Relaxed structures from a DFT study of the D022 Al3Ti(112) / 7 atomic planes of Ta-terminated rock-salt TaN(111) / D022 Al3Ti(112) junction

They can include metastable forms and reference structures, such as a clean host or a free molecule. Learned potentials proposed many of the starting structures, and made any amorphous part.

The stack (Al90N30Ta40Ti30), relaxed in r2SCAN under constraints:
190
Lattice="5.4008 0 0 0 15.3084 0 0 0 44" pbc="T T F"
Al 1.349 0.385 6.5
Al 4.052 0.385 6.5
Al 0 2.937 6.5
Ti 2.7 2.937 6.5
Al 1.349 5.488 6.5
Al 4.052 5.488 6.5
Al 0 8.039 6.5
Ti 2.7 8.039 6.5
Al 1.349 10.591 6.5
Al 4.052 10.591 6.5
Al 0 13.142 6.5
Ti 2.7 13.142 6.5
Al 1.351 1.839 8.784
Al 4.049 1.839 8.784
Ti 0 4.39 8.784
Al 2.7 4.39 8.784
Al 1.351 6.942 8.784
Al 4.049 6.942 8.784
Ti 0 9.493 8.784
Al 2.7 9.493 8.784
Al 1.351 12.045 8.784
Al 4.049 12.045 8.784
Ti 0 14.596 8.784
Al 2.7 14.596 8.784
Al 0.002 10.923 11.048
Al 1.349 13.502 11.032
Al 4.051 13.501 11.032
Al 0 0.77 11.055
Ti 2.7 0.752 11.081
Al 1.354 3.296 11.088
Al 4.046 3.295 11.084
Ti 2.703 5.833 11.101
Al 0.002 5.853 11.091
Al 1.353 8.385 11.078
Al 4.051 8.385 11.075
Ti 2.703 10.939 11.087
Al 2.705 7.295 13.343
Ti 0.003 12.374 13.259
Al 2.703 12.431 13.305
Al 1.368 14.973 13.279
Al 4.033 14.972 13.277
Al 2.697 2.22 13.382
Ti 5.399 2.183 13.385
Al 4.048 4.746 13.387
Al 1.36 4.752 13.392
Ti 0.004 7.329 13.422
Al 1.377 9.873 13.358
Al 4.041 9.866 13.355
Al 0.002 13.915 15.29
Al 0.008 3.721 15.598
Ti 2.722 8.629 15.596
Al 0.022 9.205 15.57
Ti 2.707 13.917 15.564
Al 1.327 1.034 15.68
Al 4.047 1.035 15.662
Ti 2.706 3.614 15.731
Al 1.323 6.234 15.699
Al 4.087 6.22 15.672
Al 1.359 11.51 15.712
Al 3.979 11.465 15.69
Ta 5.359 2.056 17.932
Ta 5.379 5.026 17.94
Ta 5.387 7.95 17.905
Ta 5.347 14.345 17.866
Ta 2.667 0.466 18.006
Ta 2.706 6.565 18.009
Ta 2.702 9.661 18.022
Ta 5.344 11.088 18.041
Ta 2.67 12.661 17.978
Ta 2.709 3.516 18.376
N 1.713 8.094 19.217
N 1.65 14.214 19.179
N 4.522 0.441 19.33
N 1.624 1.894 19.297
N 1.674 5.117 19.322
N 4.576 9.525 19.33
N 1.648 11.204 19.28
N 4.512 12.69 19.295
N 4.66 3.538 19.431
N 4.55 6.558 19.394
Ta 3.528 1.993 20.489
Ta 3.453 11.041 20.473
Ta 3.442 14.173 20.457
Ta 3.535 5.033 20.569
Ta 3.466 8.074 20.554
Ta 0.987 0.389 20.674
Ta 1.028 3.498 20.721
Ta 1.062 6.594 20.708
Ta 1.031 9.621 20.65
Ta 0.973 12.748 20.669
N 5.32 8.112 21.729
N 5.304 11.149 21.707
N 5.213 14.214 21.727
N 5.33 1.937 21.776
N 5.372 5.075 21.83
N 2.894 0.449 21.887
N 2.892 12.616 21.884
N 3.02 3.482 21.982
N 2.954 6.546 22.029
N 2.936 9.599 22
Ta 1.837 2.001 23.022
Ta 1.791 11.112 23.015
Ta 1.818 14.198 22.971
Ta 1.876 4.964 23.054
Ta 1.826 8.085 23.073
Ta 4.707 0.402 23.193
Ta 4.821 3.496 23.231
Ta 4.819 6.648 23.235
Ta 4.786 9.616 23.187
Ta 4.708 12.664 23.159
N 3.714 1.943 24.334
N 3.576 14.191 24.273
N 1.198 0.495 24.385
N 3.794 4.971 24.412
N 1.209 6.537 24.448
N 3.682 8.132 24.411
N 3.692 11.146 24.35
N 1.184 12.589 24.402
N 1.202 3.491 24.532
N 1.148 9.61 24.518
Ta 0.126 14.198 25.318
Ta 0.153 1.944 25.68
Ta 2.926 6.472 25.669
Ta 0.151 8.048 25.733
Ta 0.142 11.163 25.716
Ta 2.863 0.382 25.771
Ta 2.923 3.326 25.825
Ta 0.25 5.045 25.754
Ta 2.876 9.728 25.824
Ta 2.866 12.726 25.772
Al 4.126 1.533 28.033
Al 1.483 1.6 28.014
Al 4.222 6.786 28.037
Al 1.431 6.869 27.984
Al 1.47 11.689 28.033
Al 4.145 11.681 28.05
Ti 0.077 14.243 27.971
Ti 5.363 3.967 28.134
Al 2.661 4.556 28.142
Ti 0.091 9.26 28.15
Al 2.774 14.378 28.108
Al 2.794 9.248 28.398
Al 1.417 0.091 30.31
Al 4.129 0.081 30.324
Ti 2.757 2.666 30.295
Ti 2.784 12.831 30.321
Al 0.085 12.866 30.329
Al 0.056 2.628 30.371
Al 1.365 5.214 30.366
Al 4.101 5.206 30.357
Ti 2.757 7.716 30.444
Al 0.06 7.773 30.407
Al 1.413 10.308 30.425
Al 4.145 10.311 30.431
Ti 0.073 1.172 32.608
Al 2.772 1.189 32.62
Al 1.415 3.724 32.634
Al 4.117 3.724 32.638
Ti 0.058 6.28 32.627
Ti 0.073 11.399 32.63
Al 1.422 13.943 32.62
Al 4.13 13.941 32.625
Al 2.759 6.266 32.66
Al 1.418 8.842 32.676
Al 4.117 8.841 32.677
Al 2.774 11.417 32.653
Al 1.417 2.282 34.926
Al 4.12 2.282 34.926
Al 0.068 4.833 34.926
Ti 2.768 4.833 34.926
Al 1.417 7.384 34.926
Al 4.12 7.384 34.926
Al 0.068 9.936 34.926
Ti 2.768 9.936 34.926
Al 1.417 12.487 34.926
Al 4.12 12.487 34.926
Al 0.068 15.039 34.926
Ti 2.768 15.039 34.926
Al 1.419 0.828 37.209
Al 4.117 0.828 37.209
Ti 0.068 3.379 37.209
Al 2.768 3.379 37.209
Al 1.419 5.931 37.209
Al 4.117 5.931 37.209
Ti 0.068 8.482 37.209
Al 2.768 8.482 37.209
Al 1.419 11.033 37.209
Al 4.117 11.033 37.209
Ti 0.068 13.585 37.209
Al 2.768 13.585 37.209

The stack (Al90N30Ta40Ti30), relaxed in r2SCAN under constraints:
190
Lattice="5.4008 0 0 0 15.3084 0 0 0 44" pbc="T T F"
Al 1.349 0.385 6.5
Al 4.052 0.385 6.5
Al 0 2.937 6.5
Ti 2.7 2.937 6.5
Al 1.349 5.488 6.5
Al 4.052 5.488 6.5
Al 0 8.039 6.5
Ti 2.7 8.039 6.5
Al 1.349 10.591 6.5
Al 4.052 10.591 6.5
Al 0 13.142 6.5
Ti 2.7 13.142 6.5
Al 1.351 1.839 8.784
Al 4.049 1.839 8.784
Ti 0 4.39 8.784
Al 2.7 4.39 8.784
Al 1.351 6.942 8.784
Al 4.049 6.942 8.784
Ti 0 9.493 8.784
Al 2.7 9.493 8.784
Al 1.351 12.045 8.784
Al 4.049 12.045 8.784
Ti 0 14.596 8.784
Al 2.7 14.596 8.784
Al 1.354 13.508 11.035
Al 4.056 13.506 11.034
Ti 2.7 0.756 11.08
Al 5.4 0.774 11.058
Al 1.351 3.3 11.09
Al 4.044 3.298 11.086
Ti 2.701 5.837 11.102
Al 0.002 5.854 11.091
Al 1.357 8.39 11.076
Al 4.057 8.389 11.073
Al 0.013 10.931 11.051
Ti 2.715 10.945 11.084
Al 2.718 7.298 13.341
Al 1.41 9.884 13.345
Ti 0.016 12.385 13.27
Al 2.714 12.443 13.306
Al 1.362 14.979 13.287
Al 4.031 14.981 13.281
Al 2.691 2.227 13.382
Ti 5.392 2.194 13.393
Al 1.36 4.762 13.402
Al 4.047 4.752 13.389
Ti 0.018 7.337 13.415
Al 4.073 9.875 13.353
Al 5.385 13.92 15.316
Al 0.006 3.751 15.606
Ti 2.812 8.642 15.58
Al 0.112 9.23 15.566
Ti 2.687 13.935 15.563
Al 4.037 1.047 15.664
Al 1.309 1.054 15.682
Ti 2.703 3.608 15.739
Al 4.056 6.213 15.681
Al 1.298 6.277 15.698
Al 1.349 11.542 15.73
Al 3.956 11.46 15.68
Ta 5.321 2.107 17.944
Ta 5.324 5.072 17.944
Ta 5.268 8.019 17.895
Ta 5.312 14.418 17.888
Ta 2.645 0.543 18.001
Ta 2.633 6.638 18.034
Ta 2.544 9.734 17.963
Ta 5.264 11.165 18.048
Ta 2.635 12.735 17.984
Ta 2.661 3.584 18.393
N 1.586 8.187 19.189
N 1.64 14.295 19.197
N 1.607 1.969 19.313
N 1.589 5.193 19.33
N 4.4 9.665 19.311
N 1.581 11.221 19.267
N 4.506 12.82 19.307
N 4.496 0.527 19.367
N 4.611 3.575 19.445
N 4.472 6.636 19.385
Ta 3.479 5.092 20.528
Ta 3.369 8.196 20.487
Ta 3.372 11.343 20.492
Ta 3.405 14.308 20.54
Ta 3.48 2.048 20.559
Ta 0.97 12.768 20.641
Ta 1.005 0.481 20.694
Ta 0.978 3.585 20.737
Ta 0.952 6.695 20.697
Ta 0.917 9.661 20.673
N 5.175 8.18 21.736
N 5.236 11.245 21.694
N 5.252 14.278 21.718
N 5.309 1.996 21.816
N 5.301 5.143 21.828
N 2.865 6.635 21.939
N 2.826 9.768 21.905
N 2.882 0.538 22.014
N 2.98 3.599 21.992
N 2.87 12.8 22.004
Ta 1.812 5.09 23.047
Ta 1.768 8.188 23.01
Ta 1.724 11.282 23.026
Ta 1.818 2.139 23.05
Ta 1.756 14.311 23.069
Ta 4.743 0.431 23.231
Ta 4.673 6.697 23.228
Ta 4.665 9.731 23.157
Ta 4.72 12.761 23.181
Ta 4.766 3.552 23.251
N 3.538 8.224 24.304
N 3.641 11.238 24.348
N 1.119 0.583 24.434
N 3.706 2.094 24.414
N 3.689 5.14 24.369
N 1.16 6.578 24.425
N 1.132 9.806 24.424
N 3.616 14.233 24.39
N 1.125 3.598 24.543
N 1.084 12.792 24.513
Ta 0.09 8.207 25.354
Ta 2.847 0.526 25.617
Ta 0.119 5.142 25.735
Ta 0.096 11.245 25.723
Ta 0.089 14.369 25.722
Ta 0.129 2.047 25.768
Ta 2.851 3.713 25.809
Ta 2.829 6.728 25.803
Ta 2.828 9.699 25.809
Ta 2.811 12.644 25.825
Al 1.416 0.564 27.981
Al 4.213 0.578 28.001
Ti 0.082 8.346 28.004
Al 1.469 10.903 28.044
Al 1.488 5.635 28.065
Al 4.119 5.662 28.086
Al 2.779 8.119 28.139
Al 4.121 10.907 28.073
Ti 0.063 3.284 28.167
Ti 0.094 13.333 28.163
Al 2.764 2.969 28.335
Al 2.795 13.456 28.306
Ti 2.793 9.769 30.331
Al 1.412 2.098 30.424
Al 4.153 2.101 30.419
Al 0.086 4.659 30.422
Ti 2.786 4.673 30.432
Al 1.429 7.203 30.352
Al 4.146 7.208 30.358
Al 0.093 9.744 30.351
Al 1.433 12.31 30.417
Al 4.148 12.311 30.422
Al 0.089 14.852 30.401
Ti 2.789 14.907 30.43
Ti 0.089 1.019 32.662
Al 2.79 1.023 32.69
Al 1.443 3.577 32.691
Al 4.142 3.578 32.691
Ti 0.091 6.137 32.651
Al 2.792 6.135 32.677
Al 1.44 8.682 32.65
Al 4.148 8.683 32.654
Ti 0.093 11.223 32.653
Al 2.794 11.209 32.667
Al 1.442 13.772 32.692
Al 4.146 13.773 32.693
Al 0.096 2.479 34.961
Ti 2.796 2.479 34.961
Al 1.445 5.03 34.961
Al 4.148 5.03 34.961
Al 0.096 7.581 34.961
Ti 2.796 7.581 34.961
Al 1.445 10.133 34.961
Al 4.148 10.133 34.961
Al 0.096 12.684 34.961
Ti 2.796 12.684 34.961
Al 1.445 15.235 34.961
Al 4.148 15.235 34.961
Al 1.447 1.381 37.244
Al 4.145 1.381 37.244
Ti 0.096 3.932 37.244
Al 2.796 3.932 37.244
Al 1.447 6.484 37.244
Al 4.145 6.484 37.244
Ti 0.096 9.035 37.244
Al 2.796 9.035 37.244
Al 1.447 11.586 37.244
Al 4.145 11.586 37.244
Ti 0.096 14.138 37.244
Al 2.796 14.138 37.244

The stack (Al90N30Ta40Ti30), relaxed in r2SCAN under constraints:
190
Lattice="5.4008 0 0 0 15.3084 0 0 0 44" pbc="T T F"
Al 1.349 0.385 6.5
Al 4.052 0.385 6.5
Al 0 2.937 6.5
Ti 2.7 2.937 6.5
Al 1.349 5.488 6.5
Al 4.052 5.488 6.5
Al 0 8.039 6.5
Ti 2.7 8.039 6.5
Al 1.349 10.591 6.5
Al 4.052 10.591 6.5
Al 0 13.142 6.5
Ti 2.7 13.142 6.5
Al 1.351 1.839 8.784
Al 4.049 1.839 8.784
Ti 0 4.39 8.784
Al 2.7 4.39 8.784
Al 1.351 6.942 8.784
Al 4.049 6.942 8.784
Ti 0 9.493 8.784
Al 2.7 9.493 8.784
Al 1.351 12.045 8.784
Al 4.049 12.045 8.784
Ti 0 14.596 8.784
Al 2.7 14.596 8.784
Al 1.35 8.397 11.033
Al 4.052 8.398 11.034
Ti 2.701 0.732 11.099
Al 0.001 0.75 11.089
Al 1.352 3.284 11.074
Al 4.051 3.284 11.076
Al 0 5.823 11.051
Ti 2.701 5.838 11.086
Al 0.001 10.975 11.055
Ti 2.701 10.956 11.08
Al 1.355 13.502 11.081
Al 4.049 13.502 11.086
Al 2.703 2.194 13.341
Al 2.698 7.325 13.311
Ti 5.397 7.269 13.266
Al 1.363 9.867 13.279
Al 4.031 9.87 13.279
Ti 0.001 2.228 13.416
Al 1.367 4.765 13.354
Al 4.028 4.77 13.357
Ti 0.002 12.391 13.383
Al 2.704 12.426 13.374
Al 1.356 14.954 13.383
Al 4.043 14.96 13.389
Al 5.392 8.813 15.295
Ti 2.7 3.525 15.593
Al 5.398 4.107 15.565
Ti 2.685 8.819 15.565
Al 5.396 13.935 15.592
Al 1.318 1.124 15.664
Al 4.083 1.136 15.7
Al 1.406 6.371 15.715
Al 4.023 6.402 15.726
Al 1.351 11.246 15.654
Al 4.07 11.245 15.679
Ti 2.699 13.822 15.71
Ta 5.376 2.878 17.912
Ta 0.026 9.251 17.873
Ta 0.047 12.265 17.928
Ta 0.027 15.247 17.932
Ta 2.683 1.489 18.01
Ta 2.646 4.586 18.01
Ta 2.694 7.582 17.983
Ta 2.717 10.682 18.004
Ta 0.012 6.019 18.069
Ta 2.702 13.728 18.36
N 3.648 3.022 19.223
N 3.708 9.144 19.198
N 3.735 0.015 19.295
N 3.696 6.093 19.288
N 0.824 7.613 19.313
N 0.856 10.653 19.339
N 3.782 12.122 19.276
N 0.814 1.494 19.383
N 0.807 4.464 19.358
N 0.763 13.754 19.421
Ta 1.911 6.019 20.53
Ta 1.921 9.05 20.499
Ta 1.867 12.185 20.479
Ta 1.859 15.304 20.52
Ta 1.909 3.021 20.572
Ta 4.323 1.486 20.692
Ta 4.318 4.519 20.672
Ta 4.354 7.658 20.665
Ta 4.375 10.653 20.689
Ta 4.366 13.711 20.711
N 0.043 6.072 21.69
N 0.097 9.133 21.746
N 0.033 3.031 21.762
N 0.098 12.169 21.77
N 0.031 15.269 21.797
N 2.45 10.635 21.911
N 2.424 13.743 21.942
N 2.39 1.473 22.007
N 2.438 4.543 22.045
N 2.435 7.563 21.976
Ta 3.555 9.118 23.028
Ta 3.536 12.19 22.996
Ta 3.527 2.959 23.073
Ta 3.571 6.092 23.066
Ta 3.528 15.276 23.056
Ta 0.543 1.531 23.229
Ta 0.559 4.581 23.191
Ta 0.586 7.569 23.181
Ta 0.649 10.614 23.222
Ta 0.631 13.719 23.222
N 1.751 12.187 24.295
N 1.608 2.959 24.421
N 4.18 4.542 24.448
N 1.676 6.102 24.396
N 1.688 9.113 24.372
N 4.151 10.588 24.434
N 4.14 13.787 24.429
N 1.631 15.254 24.357
N 4.218 7.598 24.514
N 4.174 1.481 24.553
Ta 5.209 12.191 25.352
Ta 2.453 4.476 25.661
Ta 5.219 6.043 25.739
Ta 5.211 9.141 25.721
Ta 5.201 15.249 25.712
Ta 2.442 1.321 25.846
Ta 5.131 3.042 25.776
Ta 2.489 7.706 25.84
Ta 2.474 10.716 25.79
Ta 2.472 13.689 25.792
Al 1.132 4.79 28.028
Al 3.922 4.877 27.986
Al 3.876 9.689 28.044
Ti 5.266 12.244 28.008
Al 3.862 14.899 28.04
Al 1.197 9.682 28.066
Al 2.57 12.368 28.129
Al 1.219 14.833 28.06
Ti 5.379 1.954 28.154
Al 2.681 2.569 28.156
Ti 5.261 7.261 28.16
Al 2.556 7.257 28.422
Ti 2.588 0.665 30.308
Ti 2.562 10.826 30.342
Al 1.214 13.383 30.349
Al 3.928 13.393 30.332
Al 5.288 0.622 30.393
Al 1.243 3.203 30.371
Al 3.982 3.21 30.379
Al 5.288 5.766 30.416
Al 1.201 8.307 30.449
Al 3.935 8.305 30.442
Al 5.261 10.86 30.35
Ti 2.59 5.709 30.455
Ti 5.289 4.274 32.641
Ti 5.273 9.392 32.648
Al 1.217 11.934 32.646
Al 3.924 11.938 32.64
Al 2.575 14.493 32.637
Ti 5.274 14.474 32.629
Al 1.23 1.719 32.654
Al 3.931 1.72 32.651
Al 2.588 4.259 32.675
Al 1.23 6.833 32.693
Al 3.929 6.835 32.692
Al 2.573 9.409 32.671
Al 1.226 0.273 34.943
Al 3.929 0.273 34.943
Ti 2.577 2.825 34.943
Al 5.278 2.825 34.943
Al 1.226 5.376 34.943
Al 3.929 5.376 34.943
Ti 2.577 7.927 34.943
Al 5.278 7.927 34.943
Al 1.226 10.479 34.943
Al 3.929 10.479 34.943
Ti 2.577 13.03 34.943
Al 5.278 13.03 34.943
Al 2.577 1.371 37.227
Ti 5.278 1.371 37.227
Al 1.228 3.922 37.227
Al 3.926 3.922 37.227
Al 2.577 6.474 37.227
Ti 5.278 6.474 37.227
Al 1.228 9.025 37.227
Al 3.926 9.025 37.227
Al 2.577 11.576 37.227
Ti 5.278 11.576 37.227
Al 1.228 14.128 37.227
Al 3.926 14.128 37.227

The stack (Al90N30Ta40Ti30), relaxed in r2SCAN under constraints:
190
Lattice="5.4008 0 0 0 15.3084 0 0 0 44" pbc="T T F"
Al 1.349 0.385 6.5
Al 4.052 0.385 6.5
Al 0 2.937 6.5
Ti 2.7 2.937 6.5
Al 1.349 5.488 6.5
Al 4.052 5.488 6.5
Al 0 8.039 6.5
Ti 2.7 8.039 6.5
Al 1.349 10.591 6.5
Al 4.052 10.591 6.5
Al 0 13.142 6.5
Ti 2.7 13.142 6.5
Al 1.351 1.839 8.784
Al 4.049 1.839 8.784
Ti 0 4.39 8.784
Al 2.7 4.39 8.784
Al 1.351 6.942 8.784
Al 4.049 6.942 8.784
Ti 0 9.493 8.784
Al 2.7 9.493 8.784
Al 1.351 12.045 8.784
Al 4.049 12.045 8.784
Ti 0 14.596 8.784
Al 2.7 14.596 8.784
Al 4.051 3.278 11.036
Al 0.005 0.739 11.085
Ti 2.706 0.74 11.087
Al 1.359 3.304 11.078
Al 0.01 5.848 11.05
Ti 2.705 5.848 11.056
Al 1.358 8.412 11.051
Al 4.053 8.416 11.057
Ti 2.7 10.958 11.088
Al 5.399 10.965 11.089
Al 1.356 13.494 11.071
Al 4.042 13.509 11.099
Al 2.707 2.223 13.337
Al 4.077 4.712 13.259
Ti 0.054 7.326 13.31
Al 2.74 7.329 13.288
Al 1.364 9.832 13.349
Ti 5.398 2.226 13.371
Al 1.379 4.787 13.383
Al 4.067 9.861 13.394
Al 2.683 12.418 13.381
Ti 5.372 12.425 13.412
Al 1.363 14.929 13.353
Al 4.063 14.986 13.429
Al 4.115 6.217 15.286
Al 1.298 1.147 15.451
Al 1.228 11.385 15.503
Ti 2.79 3.697 15.662
Ti 2.796 8.668 15.667
Al 4.009 1.286 15.757
Al 0.102 3.748 15.791
Al 1.451 6.232 15.758
Al 0.108 8.573 15.794
Al 3.924 11.187 15.777
Ti 2.804 13.843 15.761
Al 0.059 13.866 15.894
Ta 4.256 6.193 17.916
Ta 1.781 1.652 17.991
Ta 1.804 10.762 17.987
Ta 4.27 3.121 18.11
Ta 1.599 4.664 18.066
Ta 1.621 7.741 18.114
Ta 4.297 9.292 18.068
Ta 4.383 15.298 18.104
Ta 4.393 12.397 18.162
Ta 1.654 13.854 18.216
N 0.745 0.206 19.293
N 0.688 3.118 19.287
N 0.537 6.192 19.263
N 0.701 9.322 19.286
N 0.772 12.204 19.319
N 3.476 4.682 19.386
N 3.542 7.747 19.396
N 3.549 1.551 19.458
N 3.562 10.83 19.478
N 3.553 13.856 19.517
Ta 2.451 3.081 20.55
Ta 2.459 6.227 20.51
Ta 2.478 0.053 20.621
Ta 2.473 9.293 20.565
Ta 2.486 12.322 20.643
Ta 0.001 4.699 20.722
Ta 0.033 7.724 20.704
Ta 0.097 13.873 20.686
Ta 0.031 1.642 20.755
Ta 0.044 10.788 20.778
N 4.37 0.042 21.828
N 4.303 3.171 21.77
N 4.264 6.226 21.778
N 4.333 9.244 21.803
N 4.378 12.392 21.845
N 1.908 4.651 21.949
N 1.954 1.588 22.041
N 1.934 7.751 21.999
N 1.979 10.773 22.063
N 1.934 13.841 22.101
Ta 0.84 0.096 23.149
Ta 0.82 3.11 23.085
Ta 0.836 6.196 23.058
Ta 0.831 9.264 23.115
Ta 0.842 12.253 23.138
Ta 3.813 1.64 23.23
Ta 3.738 4.662 23.228
Ta 3.742 7.758 23.263
Ta 3.825 10.803 23.254
Ta 3.788 13.884 23.324
N 2.627 6.185 24.337
N 2.716 0.17 24.447
N 2.708 3.141 24.398
N 2.719 9.26 24.446
N 0.218 4.59 24.464
N 0.238 7.789 24.499
N 2.732 12.285 24.482
N 0.204 13.811 24.509
N 0.16 1.605 24.573
N 0.188 10.778 24.602
Ta 4.569 6.186 25.396
Ta 1.912 13.92 25.727
Ta 4.547 0.035 25.755
Ta 4.582 3.139 25.763
Ta 1.906 4.683 25.84
Ta 1.926 7.651 25.847
Ta 4.603 9.226 25.789
Ta 4.575 12.338 25.807
Ta 1.875 1.746 25.885
Ta 1.916 10.678 25.906
Al 0.583 3.483 28.075
Al 3.222 3.489 28.108
Ti 4.611 6.103 28.054
Al 0.571 8.674 28.102
Al 3.25 8.667 28.127
Al 0.534 13.506 28.068
Al 3.313 13.532 28.075
Al 1.913 0.487 28.215
Ti 4.616 1.082 28.18
Al 1.906 5.988 28.186
Ti 4.602 11.097 28.222
Al 1.907 11.095 28.491
Ti 1.916 2.382 30.354
Al 4.617 2.419 30.433
Al 0.555 4.962 30.389
Al 3.269 4.967 30.392
Ti 1.914 7.53 30.398
Al 4.616 7.492 30.404
Al 0.543 15.149 30.422
Al 3.285 15.154 30.426
Al 0.543 10.047 30.505
Al 3.279 10.05 30.506
Ti 1.913 12.648 30.516
Al 4.613 12.591 30.476
Al 0.568 1.333 32.701
Al 3.269 1.333 32.704
Al 1.917 3.864 32.688
Ti 4.617 3.883 32.679
Al 0.565 6.421 32.694
Al 3.272 6.421 32.698
Al 1.918 8.948 32.727
Ti 4.618 8.966 32.702
Al 0.57 11.525 32.748
Al 3.268 11.526 32.749
Al 1.918 14.102 32.73
Ti 4.618 14.087 32.693
Ti 1.923 0.229 34.996
Al 4.624 0.229 34.996
Al 0.572 2.781 34.996
Al 3.275 2.781 34.996
Ti 1.923 5.332 34.996
Al 4.624 5.332 34.996
Al 0.572 7.884 34.996
Al 3.275 7.884 34.996
Ti 1.923 10.435 34.996
Al 4.624 10.435 34.996
Al 0.572 12.986 34.996
Al 3.275 12.986 34.996
Al 1.923 1.683 37.28
Ti 4.624 1.683 37.28
Al 0.574 4.235 37.28
Al 3.272 4.235 37.28
Al 1.923 6.786 37.28
Ti 4.624 6.786 37.28
Al 0.574 9.337 37.28
Al 3.272 9.337 37.28
Al 1.923 11.889 37.28
Ti 4.624 11.889 37.28
Al 0.574 14.44 37.28
Al 3.272 14.44 37.28

The stack (Al90N30Ta40Ti30), relaxed in r2SCAN under constraints:
190
Lattice="5.4008 0 0 0 15.3084 0 0 0 44" pbc="T T F"
Al 1.349 0.385 6.5
Al 4.052 0.385 6.5
Al 0 2.937 6.5
Ti 2.7 2.937 6.5
Al 1.349 5.488 6.5
Al 4.052 5.488 6.5
Al 0 8.039 6.5
Ti 2.7 8.039 6.5
Al 1.349 10.591 6.5
Al 4.052 10.591 6.5
Al 0 13.142 6.5
Ti 2.7 13.142 6.5
Al 1.351 1.839 8.784
Al 4.049 1.839 8.784
Ti 0 4.39 8.784
Al 2.7 4.39 8.784
Al 1.351 6.942 8.784
Al 4.049 6.942 8.784
Ti 0 9.493 8.784
Al 2.7 9.493 8.784
Al 1.351 12.045 8.784
Al 4.049 12.045 8.784
Ti 0 14.596 8.784
Al 2.7 14.596 8.784
Al 1.346 3.294 11.045
Al 4.046 3.292 11.045
Al 0 5.903 11.04
Ti 2.697 0.728 11.053
Al 5.397 0.749 11.061
Ti 2.701 5.84 11.106
Al 1.351 8.402 11.086
Al 4.046 8.402 11.085
Ti 2.697 10.949 11.115
Al 5.397 10.949 11.083
Al 1.349 13.495 11.068
Al 4.045 13.495 11.07
Al 2.684 2.141 13.264
Ti 5.386 2.195 13.342
Al 1.32 4.786 13.283
Al 4.097 4.786 13.277
Al 1.351 14.992 13.32
Al 4.037 14.995 13.325
Al 2.699 7.306 13.369
Ti 5.399 7.285 13.412
Al 1.37 9.877 13.379
Al 4.021 9.873 13.379
Ti 5.394 12.381 13.368
Al 2.694 12.458 13.405
Al 2.731 3.783 15.249
Al 5.392 13.98 15.417
Al 0.004 9.122 15.524
Ti 2.701 8.621 15.647
Ti 2.695 14.121 15.645
Ti 0.028 3.828 15.663
Al 1.308 1.292 15.778
Al 4.073 1.31 15.799
Al 1.301 6.296 15.798
Al 4.088 6.276 15.811
Al 1.372 11.537 15.822
Al 3.988 11.52 15.85
Ta 2.662 3.74 17.894
Ta 0.024 8.273 18.017
Ta 2.652 9.934 18.011
Ta 0.011 14.572 17.953
Ta 2.663 0.654 18.086
Ta 5.399 2.237 18.121
Ta 0.008 5.281 18.1
Ta 2.669 6.878 18.085
Ta 2.657 12.917 18.053
Ta 5.396 11.414 18.221
N 4.38 0.642 19.326
N 4.348 3.769 19.285
N 4.38 6.855 19.329
N 4.388 9.814 19.268
N 4.418 13.048 19.279
N 1.898 2.276 19.394
N 1.879 5.245 19.386
N 1.833 8.387 19.418
N 1.789 14.463 19.427
N 1.895 11.411 19.483
Ta 0.777 0.761 20.534
Ta 0.794 6.791 20.518
Ta 0.789 3.75 20.584
Ta 0.767 9.913 20.571
Ta 0.759 12.892 20.565
Ta 3.744 2.244 20.722
Ta 3.742 5.282 20.72
Ta 3.706 8.384 20.749
Ta 3.735 11.42 20.713
Ta 3.681 14.464 20.759
N 2.607 6.822 21.749
N 2.605 0.718 21.77
N 2.624 9.926 21.844
N 2.609 12.92 21.811
N 2.645 3.75 21.85
N 0.253 2.213 22.038
N 0.249 5.319 21.998
N 0.234 8.313 21.965
N 0.213 14.49 21.959
N 0.251 11.417 22.061
Ta 4.515 0.687 23.087
Ta 4.578 3.775 23.05
Ta 4.524 6.819 23.096
Ta 4.553 9.855 23.061
Ta 4.517 12.957 23.089
Ta 2.098 5.347 23.245
Ta 2.091 8.327 23.239
Ta 2.07 14.489 23.225
Ta 2.082 2.17 23.275
Ta 2.065 11.448 23.291
N 0.963 6.829 24.326
N 0.96 0.654 24.415
N 1.07 3.776 24.383
N 1.025 9.853 24.391
N 0.98 12.994 24.424
N 3.88 2.289 24.483
N 3.842 5.191 24.53
N 3.871 8.425 24.541
N 3.88 11.384 24.481
N 3.911 14.47 24.525
Ta 2.863 6.825 25.588
Ta 2.86 0.693 25.688
Ta 0.196 2.276 25.724
Ta 0.19 11.361 25.724
Ta 2.851 12.958 25.71
Ta 0.202 5.322 25.757
Ta 0.207 8.305 25.798
Ta 2.834 9.966 25.792
Ta 2.848 3.667 25.856
Ta 0.197 14.499 25.915
Al 1.552 1.639 28.032
Al 4.188 1.62 28.011
Al 1.488 6.704 27.988
Al 4.272 6.72 27.959
Al 1.559 11.942 28.012
Al 4.173 11.962 27.999
Ti 2.833 14.411 28.146
Ti 0.165 4.118 28.165
Ti 0.159 9.618 28.163
Al 2.857 9.12 28.286
Al 2.869 4.26 28.393
Al 0.13 14.456 28.561
Al 0.167 5.781 30.405
Ti 2.868 5.858 30.442
Al 1.492 8.361 30.431
Al 4.241 8.365 30.431
Al 0.163 10.933 30.441
Ti 2.864 10.953 30.399
Ti 2.876 0.736 30.468
Al 0.178 0.789 30.546
Al 1.511 3.247 30.489
Al 4.225 3.244 30.484
Al 1.541 13.453 30.527
Al 4.166 13.452 30.533
Al 2.867 2.181 32.749
Al 1.514 4.743 32.742
Al 4.219 4.743 32.74
Ti 0.166 7.289 32.695
Al 2.866 7.289 32.727
Al 1.512 9.836 32.725
Al 4.218 9.836 32.725
Ti 0.162 12.398 32.704
Ti 0.166 2.202 32.757
Al 2.863 12.336 32.77
Al 1.517 14.945 32.765
Al 4.218 14.946 32.765
Al 1.514 1.09 35.027
Al 4.217 1.09 35.027
Al 0.165 3.641 35.027
Ti 2.865 3.641 35.027
Al 1.514 6.193 35.027
Al 4.217 6.193 35.027
Al 0.165 8.744 35.027
Ti 2.865 8.744 35.027
Al 1.514 11.295 35.027
Al 4.217 11.295 35.027
Al 0.165 13.847 35.027
Ti 2.865 13.847 35.027
Al 1.516 2.544 37.311
Al 4.214 2.544 37.311
Ti 0.165 5.095 37.311
Al 2.865 5.095 37.311
Al 1.516 7.646 37.311
Al 4.214 7.646 37.311
Ti 0.165 10.198 37.311
Al 2.865 10.198 37.311
Al 1.516 12.749 37.311
Al 4.214 12.749 37.311
Ti 0.165 15.301 37.311
Al 2.865 15.301 37.311
